Relaxed structures from a DFT study of these cases, among others:
- the reaction Ga* + F* + C2H6(g) → Ga(C2H5)* + HF(g) at a top Ga atom (originally bonded to 3 F and 2 O) on fluorinated β-Ga2O3(010), with 11.6 F per nm²
- the reaction Ga(C2H5)* + 2 F* → Ga vacancy + GaF2(C2H5)(g) at a top Ga atom (originally bonded to 3 F and 2 O) on fluorinated β-Ga2O3(010), with 11.6 F per nm²
- the reaction Ga* + 3 F* → Ga vacancy + GaF3(g) at a top Ga atom (originally bonded to 3 F and 2 O) on fluorinated β-Ga2O3(010), with 11.6 F per nm²
- the reaction Ga* + 3 F* + C2H6(g) → Ga vacancy + GaF2(C2H5)(g) + HF(g) at a top Ga atom (originally bonded to 3 F and 2 O) on fluorinated β-Ga2O3(010), with 11.6 F per nm²
- the vacancy left by removing a top Ga atom (originally bonded to 3 F and 2 O) and 3 F on fluorinated β-Ga2O3(010), with 11.6 F per nm²
- gaseous GaF2(C2H5)
- the reaction Ga* + F* + Zn(C2H5)2(g) → Ga(C2H5)* + ZnF(C2H5)(g) at a top Ga atom (originally bonded to 3 F and 2 O) on fluorinated β-Ga2O3(010), with 11.6 F per nm²
- the reaction Ga* + 3 F* + Zn(C2H5)2(g) → Ga vacancy + GaF2(C2H5)(g) + ZnF(C2H5)(g) at a top Ga atom (originally bonded to 3 F and 2 O) on fluorinated β-Ga2O3(010), with 11.6 F per nm²

They can include metastable forms and reference structures, such as a clean host or a free molecule. Learned potentials proposed many of the starting structures, and made any amorphous part.

A slab (2 C, 31 F, 48 Ga, 5 H and 56 O atoms), relaxed in r2SCAN+rVV10 with the first 48 atoms held:
142
Lattice="11.595 0 0 -2.9132 11.8541 0 0 0 30" pbc="T T F"
F 0.421 1.846 6.002
F 6.207 1.847 6.006
F 2.45 10.017 6.001
F 8.243 10.016 6
F 1.438 5.93 6.186
F 7.235 5.929 6.186
F 4.337 5.929 6.371
F 10.134 5.93 6.371
Ga 0.072 5.023 7.224
Ga 5.868 5.022 7.224
Ga 2.802 6.839 7.224
Ga 8.6 6.838 7.224
F 1.545 0.019 7.572
F 7.342 0.02 7.572
Ga 1.18 1.976 7.566
Ga 6.975 1.976 7.567
O 1.456 3.825 7.609
F 4.438 3.794 7.647
O 7.253 3.825 7.608
F 10.237 3.793 7.646
O 1.418 8.035 7.608
O 7.216 8.034 7.609
F -1.565 8.067 7.646
F 4.232 8.066 7.645
Ga 1.692 9.885 7.566
Ga 7.489 9.884 7.566
F 1.327 11.842 7.574
F 7.126 11.844 7.573
O 0.003 5.939 8.832
O 2.871 5.923 8.832
O 5.801 5.938 8.832
O 8.669 5.922 8.832
O 2.711 2.022 8.922
O 8.508 2.022 8.923
Ga 2.882 4.02 8.894
Ga 8.68 4.019 8.893
Ga -0.009 7.841 8.893
Ga 5.79 7.84 8.894
O 0.161 9.838 8.921
O 5.959 9.839 8.92
Ga 4.268 1.071 9.055
Ga 10.066 1.071 9.054
O 0.104 1.823 9.086
O 5.9 1.823 9.087
O 2.77 10.037 9.085
O 8.567 10.038 9.085
Ga -1.396 10.79 9.053
Ga 4.402 10.79 9.053
Ga -0.042 4.856 10.328
Ga 5.755 4.852 10.326
Ga 2.912 7.009 10.327
Ga 8.712 7.006 10.327
O 4.15 3.973 10.379
O 9.951 3.97 10.38
O -1.28 7.895 10.38
O 4.517 7.894 10.378
O 1.531 3.854 10.471
O 7.33 3.852 10.472
O 1.34 8.014 10.473
O 7.136 8.006 10.468
O 4.266 0.065 10.597
O 10.062 0.055 10.581
Ga 1.343 1.863 10.562
Ga 7.133 1.861 10.566
Ga 1.535 10.009 10.563
Ga 7.327 9.998 10.555
O -1.391 11.803 10.576
O 4.411 11.802 10.578
Ga 2.971 4.073 11.898
Ga 8.77 4.069 11.899
O 0.05 5.875 11.877
O 5.853 5.869 11.873
O 2.816 5.995 11.873
O 8.627 5.991 11.875
Ga -0.098 7.791 11.898
Ga 5.696 7.783 11.895
O 2.78 2.076 11.978
O 8.575 2.078 11.987
O 0.095 9.782 11.994
O 5.891 9.778 11.984
Ga 10.151 1.085 12.114
O 0.172 1.946 12.086
O 5.965 1.943 12.084
O 2.704 9.911 12.088
O 8.501 9.895 12.073
Ga -1.487 10.77 12.099
Ga 4.316 10.778 12.109
Ga 4.351 1.075 12.162
O 4.21 4.084 13.374
O 10.012 4.066 13.379
Ga 0.04 4.843 13.401
Ga 5.836 4.844 13.4
Ga 2.836 7.007 13.408
Ga 8.643 7.014 13.401
O -1.332 7.802 13.387
O 4.458 7.789 13.379
O 1.597 3.903 13.512
O 7.402 3.912 13.519
O 7.073 7.943 13.513
O 1.282 7.967 13.537
Ga 7.24 9.986 13.546
O 10.123 0.039 13.626
Ga 1.444 1.86 13.559
Ga 7.202 1.867 13.577
Ga 1.444 10.008 13.567
O -1.462 11.8 13.614
O 4.365 11.808 13.626
O 4.319 0.045 13.682
F 5.734 2.089 14.825
F -0.046 2.061 14.875
O 2.792 2.089 14.851
O 8.564 2.108 14.889
Ga 3.092 3.933 14.875
Ga 8.882 3.966 14.876
F 0.092 5.94 14.873
F 2.776 5.907 14.869
F 5.897 5.934 14.881
F 8.587 5.924 14.877
Ga -0.198 7.893 14.885
Ga 5.59 7.877 14.875
O 5.918 9.732 14.886
F 8.712 9.749 14.851
O 0.115 9.763 14.926
F 2.92 9.799 14.893
Ga 10.011 1.055 15.198
Ga -1.365 10.787 15.171
Ga 4.486 10.791 15.184
Ga 4.214 0.987 15.363
F 3.904 4.085 16.411
F 9.747 4.061 16.387
F -1.052 7.796 16.402
F 4.703 7.803 16.375
F 10.093 0.013 16.565
F -1.62 11.777 16.56
F 4.275 11.774 16.583
C 4.35 0.334 17.184
H 2.009 11.262 17.193
H 3.327 0.11 17.485
H 5.983 1.653 17.786
C 4.971 1.397 18.094
H 4.375 2.309 18.113
H 5.025 1.008 19.113

A slab (2 C, 31 F, 48 Ga, 5 H and 56 O atoms), relaxed in r2SCAN+rVV10 with the first 48 atoms held:
142
Lattice="11.595 0 0 -2.9132 11.8541 0 0 0 30" pbc="T T F"
F 0.421 1.846 6.002
F 6.207 1.847 6.006
F 2.45 10.017 6.001
F 8.243 10.016 6
F 1.438 5.93 6.186
F 7.235 5.929 6.186
F 4.337 5.929 6.371
F 10.134 5.93 6.371
Ga 0.072 5.023 7.224
Ga 5.868 5.022 7.224
Ga 2.802 6.839 7.224
Ga 8.6 6.838 7.224
F 1.545 0.019 7.572
F 7.342 0.02 7.572
Ga 1.18 1.976 7.566
Ga 6.975 1.976 7.567
O 1.456 3.825 7.609
F 4.438 3.794 7.647
O 7.253 3.825 7.608
F 10.237 3.793 7.646
O 1.418 8.035 7.608
O 7.216 8.034 7.609
F -1.565 8.067 7.646
F 4.232 8.066 7.645
Ga 1.692 9.885 7.566
Ga 7.489 9.884 7.566
F 1.327 11.842 7.574
F 7.126 11.844 7.573
O 0.003 5.939 8.832
O 2.871 5.923 8.832
O 5.801 5.938 8.832
O 8.669 5.922 8.832
O 2.711 2.022 8.922
O 8.508 2.022 8.923
Ga 2.882 4.02 8.894
Ga 8.68 4.019 8.893
Ga -0.009 7.841 8.893
Ga 5.79 7.84 8.894
O 0.161 9.838 8.921
O 5.959 9.839 8.92
Ga 4.268 1.071 9.055
Ga 10.066 1.071 9.054
O 0.104 1.823 9.086
O 5.9 1.823 9.087
O 2.77 10.037 9.085
O 8.567 10.038 9.085
Ga -1.396 10.79 9.053
Ga 4.402 10.79 9.053
Ga 5.758 4.845 10.32
Ga -0.038 4.855 10.326
Ga 2.908 7.008 10.328
Ga 8.711 7.013 10.317
O 4.148 3.976 10.378
O 9.959 3.965 10.372
O -1.281 7.901 10.371
O 4.513 7.892 10.38
O 7.333 3.847 10.466
O 1.535 3.856 10.469
O 1.345 8.031 10.484
O 7.131 8.004 10.46
Ga 7.324 9.995 10.546
O 10.061 0.049 10.58
O 4.269 0.075 10.612
Ga 1.342 1.862 10.562
Ga 7.134 1.858 10.563
Ga 1.538 10.022 10.577
O -1.391 11.803 10.58
O 4.413 11.797 10.581
O 8.631 5.979 11.845
Ga 2.97 4.079 11.898
Ga 8.786 4.063 11.891
O 0.077 5.896 11.859
O 5.852 5.854 11.871
O 2.818 6.007 11.882
Ga -0.108 7.805 11.887
Ga 5.694 7.764 11.892
O 2.775 2.081 11.987
O 8.585 2.075 11.98
O 0.085 9.79 11.997
O 5.886 9.762 11.982
O 8.519 9.871 12.05
Ga 10.151 1.072 12.121
O 5.971 1.94 12.075
O 0.156 1.96 12.068
O 2.689 9.94 12.137
Ga -1.49 10.789 12.118
Ga 4.317 10.776 12.109
Ga 4.352 1.086 12.193
O 4.217 4.089 13.362
O 10.035 4.123 13.366
Ga 5.86 4.804 13.386
Ga 0.065 4.886 13.395
Ga 2.83 7.02 13.416
Ga 8.658 6.963 13.387
O -1.318 7.749 13.375
O 4.459 7.794 13.392
O 1.611 3.927 13.503
O 7.449 3.92 13.503
O 7.084 7.889 13.48
Ga 7.276 9.914 13.511
Ga 1.417 1.905 13.557
Ga 7.221 1.9 13.574
O 1.308 8.018 13.596
Ga 1.382 10.034 13.595
O -1.532 11.845 13.618
O 4.366 11.828 13.625
O 7.167 11.823 13.598
O 4.269 0.06 13.724
F 5.763 2.165 14.743
F -0.125 2.125 14.792
O 8.663 2.104 14.844
F 8.779 9.641 14.799
O 2.779 2.124 14.857
Ga 3.128 3.95 14.877
Ga 8.953 3.953 14.877
F 2.805 5.912 14.879
F 5.904 5.89 14.877
F 8.601 5.916 14.889
F 0.119 5.963 14.875
Ga 5.611 7.816 14.87
Ga -0.235 7.933 14.897
O 5.978 9.656 14.871
O -0.007 9.791 14.877
F 2.99 9.991 15.107
Ga 4.624 10.815 15.128
Ga 10.022 0.916 15.203
Ga -1.493 10.911 15.224
Ga 4.101 0.958 15.438
F 8.39 11.78 16.084
F 5.627 11.845 16.275
F 2.325 0.038 16.407
F 3.924 4.074 16.426
F 4.785 7.77 16.409
F 9.692 4.075 16.452
F -1.009 7.764 16.451
H 6.208 0.508 16.68
C 5.17 0.61 17.023
H 1.802 10.369 17.441
H 5.167 1.576 17.539
C 1.846 11.331 17.953
H 0.864 11.517 18.385
H 2.561 11.243 18.774

A slab (2 C, 31 F, 48 Ga, 5 H and 56 O atoms), relaxed in r2SCAN+rVV10 with the first 48 atoms held:
142
Lattice="11.595 0 0 -2.9132 11.8541 0 0 0 30" pbc="T T F"
F 0.421 1.846 6.002
F 6.207 1.847 6.006
F 2.45 10.017 6.001
F 8.243 10.016 6
F 1.438 5.93 6.186
F 7.235 5.929 6.186
F 4.337 5.929 6.371
F 10.134 5.93 6.371
Ga 0.072 5.023 7.224
Ga 5.868 5.022 7.224
Ga 2.802 6.839 7.224
Ga 8.6 6.838 7.224
F 1.545 0.019 7.572
F 7.342 0.02 7.572
Ga 1.18 1.976 7.566
Ga 6.975 1.976 7.567
O 1.456 3.825 7.609
F 4.438 3.794 7.647
O 7.253 3.825 7.608
F 10.237 3.793 7.646
O 1.418 8.035 7.608
O 7.216 8.034 7.609
F -1.565 8.067 7.646
F 4.232 8.066 7.645
Ga 1.692 9.885 7.566
Ga 7.489 9.884 7.566
F 1.327 11.842 7.574
F 7.126 11.844 7.573
O 0.003 5.939 8.832
O 2.871 5.923 8.832
O 5.801 5.938 8.832
O 8.669 5.922 8.832
O 2.711 2.022 8.922
O 8.508 2.022 8.923
Ga 2.882 4.02 8.894
Ga 8.68 4.019 8.893
Ga -0.009 7.841 8.893
Ga 5.79 7.84 8.894
O 0.161 9.838 8.921
O 5.959 9.839 8.92
Ga 4.268 1.071 9.055
Ga 10.066 1.071 9.054
O 0.104 1.823 9.086
O 5.9 1.823 9.087
O 2.77 10.037 9.085
O 8.567 10.038 9.085
Ga -1.396 10.79 9.053
Ga 4.402 10.79 9.053
Ga 5.758 4.845 10.32
Ga -0.038 4.855 10.326
Ga 2.908 7.008 10.328
Ga 8.711 7.013 10.317
O 4.148 3.976 10.378
O 9.958 3.966 10.372
O -1.281 7.901 10.372
O 4.513 7.892 10.38
O 7.333 3.847 10.467
O 1.535 3.856 10.469
O 1.345 8.03 10.484
O 7.131 8.003 10.461
Ga 7.323 9.995 10.546
O 10.061 0.049 10.58
O 4.269 0.075 10.612
Ga 1.342 1.862 10.562
Ga 7.133 1.859 10.564
Ga 1.538 10.022 10.577
O -1.391 11.803 10.58
O 4.412 11.797 10.581
O 8.631 5.979 11.846
Ga 2.97 4.079 11.898
Ga 8.786 4.063 11.891
O 0.077 5.895 11.859
O 5.852 5.854 11.871
O 2.817 6.006 11.882
Ga -0.107 7.804 11.888
Ga 5.694 7.764 11.892
O 2.774 2.081 11.986
O 8.584 2.076 11.98
O 0.085 9.789 11.995
O 5.886 9.762 11.981
O 8.518 9.87 12.049
Ga 10.15 1.072 12.121
O 5.97 1.941 12.076
O 0.155 1.96 12.068
O 2.688 9.94 12.136
Ga -1.49 10.788 12.117
Ga 4.316 10.775 12.109
Ga 4.351 1.086 12.193
O 4.216 4.089 13.364
O 10.034 4.123 13.367
Ga 5.859 4.805 13.386
Ga 0.064 4.886 13.395
Ga 2.83 7.019 13.416
Ga 8.657 6.964 13.387
O -1.318 7.748 13.377
O 4.458 7.793 13.391
O 1.61 3.927 13.503
O 7.448 3.92 13.505
O 7.083 7.89 13.48
Ga 7.274 9.914 13.51
Ga 1.415 1.904 13.556
Ga 7.219 1.9 13.577
O 1.308 8.017 13.595
Ga 1.382 10.033 13.593
O -1.535 11.845 13.616
O 4.364 11.829 13.624
O 7.165 11.822 13.597
O 4.268 0.059 13.723
F 5.765 2.16 14.749
F -0.125 2.123 14.793
O 8.663 2.104 14.844
F 8.776 9.639 14.8
O 2.78 2.123 14.855
Ga 3.126 3.949 14.877
Ga 8.951 3.953 14.877
F 2.805 5.913 14.879
F 5.905 5.89 14.877
F 8.602 5.918 14.889
F 0.119 5.963 14.875
Ga 5.61 7.817 14.869
Ga -0.233 7.933 14.898
O 5.975 9.657 14.87
O -0.009 9.791 14.876
F 2.988 9.988 15.1
Ga 4.622 10.817 15.127
Ga 10.021 0.916 15.203
Ga -1.496 10.908 15.22
Ga 4.097 0.955 15.438
F 8.384 11.778 16.084
F 5.623 11.846 16.275
F 2.314 0.041 16.403
F 3.918 4.071 16.429
F 4.788 7.771 16.41
F 9.686 4.076 16.453
F -0.991 7.769 16.46
H 6.196 0.494 16.698
C 5.152 0.582 17.028
H 1.79 10.329 17.386
H 5.134 1.535 17.569
C 1.821 11.277 17.924
H 0.832 11.446 18.345
H 2.524 11.17 18.753

A slab (2 C, 31 F, 48 Ga, 5 H and 56 O atoms), relaxed in r2SCAN+rVV10 with the first 48 atoms held:
142
Lattice="11.595 0 0 -2.9132 11.8541 0 0 0 30" pbc="T T F"
F 0.421 1.846 6.002
F 6.207 1.847 6.006
F 2.45 10.017 6.001
F 8.243 10.016 6
F 1.438 5.93 6.186
F 7.235 5.929 6.186
F 4.337 5.929 6.371
F 10.134 5.93 6.371
Ga 0.072 5.023 7.224
Ga 5.868 5.022 7.224
Ga 2.802 6.839 7.224
Ga 8.6 6.838 7.224
F 1.545 0.019 7.572
F 7.342 0.02 7.572
Ga 1.18 1.976 7.566
Ga 6.975 1.976 7.567
O 1.456 3.825 7.609
F 4.438 3.794 7.647
O 7.253 3.825 7.608
F 10.237 3.793 7.646
O 1.418 8.035 7.608
O 7.216 8.034 7.609
F -1.565 8.067 7.646
F 4.232 8.066 7.645
Ga 1.692 9.885 7.566
Ga 7.489 9.884 7.566
F 1.327 11.842 7.574
F 7.126 11.844 7.573
O 0.003 5.939 8.832
O 2.871 5.923 8.832
O 5.801 5.938 8.832
O 8.669 5.922 8.832
O 2.711 2.022 8.922
O 8.508 2.022 8.923
Ga 2.882 4.02 8.894
Ga 8.68 4.019 8.893
Ga -0.009 7.841 8.893
Ga 5.79 7.84 8.894
O 0.161 9.838 8.921
O 5.959 9.839 8.92
Ga 4.268 1.071 9.055
Ga 10.066 1.071 9.054
O 0.104 1.823 9.086
O 5.9 1.823 9.087
O 2.77 10.037 9.085
O 8.567 10.038 9.085
Ga -1.396 10.79 9.053
Ga 4.402 10.79 9.053
Ga 5.759 4.844 10.319
Ga -0.037 4.854 10.324
Ga 2.908 7.011 10.324
Ga 8.711 7.013 10.318
O 4.151 3.972 10.377
O 9.957 3.966 10.373
O -1.281 7.9 10.372
O 4.513 7.893 10.377
O 7.331 3.842 10.471
O 1.537 3.855 10.465
O 1.347 8.031 10.483
O 7.13 8.003 10.46
Ga 7.324 9.993 10.546
O 10.061 0.048 10.575
O 4.267 0.078 10.614
Ga 1.346 1.863 10.556
Ga 7.131 1.853 10.567
Ga 1.54 10.024 10.58
O -1.393 11.804 10.578
O 4.412 11.792 10.593
O 8.622 5.978 11.847
Ga 2.973 4.079 11.894
Ga 8.784 4.064 11.891
O 0.071 5.894 11.855
O 5.851 5.855 11.869
O 2.816 6.001 11.872
Ga -0.105 7.808 11.889
Ga 5.691 7.766 11.89
O 2.78 2.082 11.985
O 8.585 2.078 11.984
O 0.088 9.79 11.993
O 5.883 9.765 11.982
O 8.516 9.864 12.048
Ga 10.155 1.077 12.106
O 5.974 1.928 12.088
O 0.155 1.973 12.059
O 2.689 9.954 12.136
Ga -1.491 10.781 12.11
Ga 4.32 10.785 12.141
Ga 4.351 1.079 12.199
O 4.22 4.086 13.367
O 10.025 4.122 13.372
Ga 5.856 4.82 13.39
Ga 0.057 4.885 13.389
Ga 2.818 7.012 13.405
Ga 8.644 6.972 13.386
O -1.325 7.743 13.373
O 4.448 7.775 13.379
Ga 1.421 1.911 13.537
O 1.611 3.938 13.49
O 7.434 3.914 13.518
O 7.069 7.894 13.481
Ga 7.26 9.916 13.51
Ga 7.226 1.901 13.582
O 1.295 8.003 13.578
Ga 1.406 10.026 13.608
O 7.196 11.827 13.578
O -1.518 11.852 13.598
O 4.27 0.062 13.741
O 4.382 11.836 13.667
F 5.769 2.117 14.784
F -0.114 2.169 14.784
F 8.765 9.635 14.786
O 5.929 9.66 14.848
O 2.761 2.137 14.853
O 8.67 2.096 14.858
Ga 3.118 3.96 14.873
Ga 8.941 3.952 14.882
F 2.8 5.918 14.88
F 5.89 5.901 14.885
F 8.591 5.92 14.884
F 0.111 5.954 14.876
Ga 5.578 7.828 14.867
Ga -0.242 7.925 14.89
O -0.011 9.781 14.864
F 2.986 9.944 14.992
Ga 10.083 0.928 15.173
Ga -1.493 10.906 15.2
Ga 4.63 10.867 15.21
Ga 4.062 0.96 15.433
F 8.518 11.81 16.034
F 5.941 11.778 16.253
F 2.36 0.015 16.383
F 3.905 4.073 16.43
F 4.771 7.786 16.42
H 6.937 1.002 16.536
F 9.631 4.092 16.477
F -0.984 7.763 16.462
H 3.565 11.097 16.887
C 6.363 0.322 17.164
C 4.896 0.676 17.165
H 4.768 1.646 17.657
H 1.386 11.803 17.711
H 6.838 0.345 18.148

A molecule (2 C, 2 F, 1 Ga and 5 H atoms), relaxed in r2SCAN+rVV10:
10
pbc="F F F"
Ga -0.8 -1.225 -0.662
F -0.64 -0.927 -2.373
F -1.71 -2.688 -0.405
C -0.057 -0.071 0.699
C 0.73 1.107 0.129
H 0.563 -0.702 1.341
H -0.894 0.261 1.317
H 0.109 1.739 -0.506
H 1.575 0.775 -0.474
H 1.123 1.73 0.935

A molecule (4 C, 4 F, 2 Ga and 10 H atoms), relaxed in r2SCAN+rVV10:
20
pbc="F F F"
Ga 0.47 1.389 0.229
F -0.492 1.994 1.55
F -0.851 0.439 -0.803
C 1.883 2.128 -0.856
C 2.416 1.096 -1.852
H 2.668 2.484 -0.186
H 1.482 3.007 -1.365
H 2.829 0.223 -1.346
H 3.208 1.53 -2.466
H 1.634 0.737 -2.521
Ga -0.475 -1.361 -0.231
F 0.834 -0.41 0.814
F 0.5 -1.944 -1.553
C -1.886 -2.126 0.838
C -2.41 -1.121 1.866
H -1.489 -3.022 1.319
H -2.675 -2.457 0.161
H -2.82 -0.231 1.388
H -1.624 -0.787 2.543
H -3.202 -1.569 2.471

A molecule (4 C, 4 F, 2 Ga and 10 H atoms), relaxed in r2SCAN+rVV10:
20
pbc="F F F"
Ga 0.426 -1.083 -0.805
F 0.391 -0.457 1.012
F 2.066 -0.726 -1.273
C -0.708 -2.597 -1.182
C -0.884 -2.871 -2.677
H -0.282 -3.462 -0.67
H -1.665 -2.381 -0.701
H 0.067 -3.097 -3.161
H -1.323 -2.017 -3.195
H -1.546 -3.724 -2.835
Ga -0.52 1.22 0.752
F -0.422 0.627 -1.072
F -2.157 0.775 1.157
C 0.542 2.755 1.238
C 1.077 2.659 2.67
H -0.075 3.647 1.106
H 1.357 2.815 0.515
H 0.269 2.612 3.401
H 1.688 3.531 2.911
H 1.699 1.774 2.807
